Relaxed crystal structures

Ba4SbI5 (Cmmm), relaxed in r2SCAN+rVV10:
{"group": "Cmmm", "cell": {"a": 6.991, "b": 20.925, "c": 6.901}, "sites": [["Sb", "2a", 0, 0, 0], ["Ba", "2b", 0.5, 0, 0], ["Ba", "2d", 0, 0, 0.5], ["Ba", "4i", 0, 0.1621, 0], ["I", "2c", 0.5, 0, 0.5], ["I", "4i", 0, 0.3313, 0], ["I", "4j", 0, 0.1665, 0.5]]}

Ca4SbI5 (C2/m), relaxed in r2SCAN+rVV10:
{"group": "C2/m", "cell": {"a": 19.523, "b": 4.499, "c": 8.879, "beta": 104.1}, "sites": [["Sb", "2a", 0, 0, 0], ["Ca", "4i", 0.5037, 0, 0.2384], ["Ca", "4i", 0.1616, 0, 0.0948], ["I", "2c", 0, 0, 0.5], ["I", "4i", 0.6703, 0, 0.3424], ["I", "4i", 0.6692, 0, 0.8401]]}

Ra2Ba2SbI5 (Immm), relaxed in r2SCAN+rVV10:
{"group": "Immm", "cell": {"a": 5.172, "b": 9.409, "c": 20.216}, "sites": [["Ba", "4g", 0, 0.2578, 0], ["Ra", "4i", 0, 0, 0.3209], ["Sb", "2c", 0.5, 0.5, 0], ["I", "2b", 0, 0.5, 0.5], ["I", "8l", 0, 0.2343, 0.1702]]}

Sr4SbI5 (Cmmm), relaxed in r2SCAN+rVV10:
{"group": "Cmmm", "cell": {"a": 6.648, "b": 19.9, "c": 6.561}, "sites": [["Sb", "2a", 0, 0, 0], ["Sr", "2b", 0.5, 0, 0], ["Sr", "2d", 0, 0, 0.5], ["Sr", "4i", 0, 0.1613, 0], ["I", "2c", 0.5, 0, 0.5], ["I", "4i", 0, 0.3298, 0], ["I", "4j", 0, 0.1675, 0.5]]}

Ba4SbI5 (Immm), relaxed in r2SCAN+rVV10:
{"group": "Immm", "cell": {"a": 5.219, "b": 18.792, "c": 19.55}, "sites": [["Sb", "4g", 0, 0.1278, 0], ["I", "4g", 0, 0.3782, 0], ["Ba", "2b", 0.5, 0, 0], ["Ba", "2c", 0.5, 0.5, 0], ["Ba", "4h", 0, 0.2557, 0.5], ["Ba", "8l", 0, 0.1293, 0.1804], ["I", "4j", 0.5, 0, 0.1736], ["I", "4i", 0, 0, 0.325], ["I", "8l", 0, 0.2461, 0.3272]]}

Ca4SbI5 (Cmmm), relaxed in r2SCAN+D3:
{"group": "Cmmm", "cell": {"a": 6.34, "b": 18.994, "c": 6.254}, "sites": [["Sb", "2a", 0, 0, 0], ["Ca", "2b", 0.5, 0, 0], ["Ca", "2d", 0, 0, 0.5], ["Ca", "4i", 0, 0.1601, 0], ["I", "2c", 0.5, 0, 0.5], ["I", "4i", 0, 0.3292, 0], ["I", "4j", 0, 0.1669, 0.5]]}

BaSr3SbI5 (Cm), relaxed in r2SCAN+D3:
{"group": "Cm", "cell": {"a": 20.677, "b": 4.835, "c": 9.541, "beta": 107.38}, "sites": [["Sb", "2a", 0, 0, 0], ["Ba", "2a", 0.5103, 0, 0.2559], ["Sr", "2a", 0.4921, 0, 0.7644], ["Sr", "2a", 0.1637, 0, 0.0853], ["Sr", "2a", 0.8354, 0, 0.8946], ["I", "2a", -0.0078, 0, 0.5137], ["I", "2a", 0.6843, 0, 0.3275], ["I", "2a", 0.3244, 0, 0.6565], ["I", "2a", 0.6647, 0, 0.8361], ["I", "2a", 0.3306, 0, 0.1384]]}

BaSr3SbI5 (P2/m), relaxed in r2SCAN+rVV10:
{"group": "P2/m", "cell": {"a": 20.655, "b": 4.841, "c": 9.517, "beta": 108.3}, "sites": [["Sb", "1a", 0, 0, 0], ["Sb", "1e", 0.5, 0.5, 0], ["I", "1c", 0, 0, 0.5], ["I", "1h", 0.5, 0.5, 0.5], ["Ba", "2n", 0.0194, 0.5, 0.2564], ["Sr", "2m", 0.165, 0, 0.0721], ["I", "2n", 0.1919, 0.5, 0.3166], ["I", "2n", 0.1646, 0.5, 0.8246], ["Sr", "2m", 0.5054, 0, 0.2392], ["Sr", "2n", 0.6644, 0.5, 0.1128], ["I", "2m", 0.6741, 0, 0.3514], ["I", "2m", 0.6668, 0, 0.8661]]}
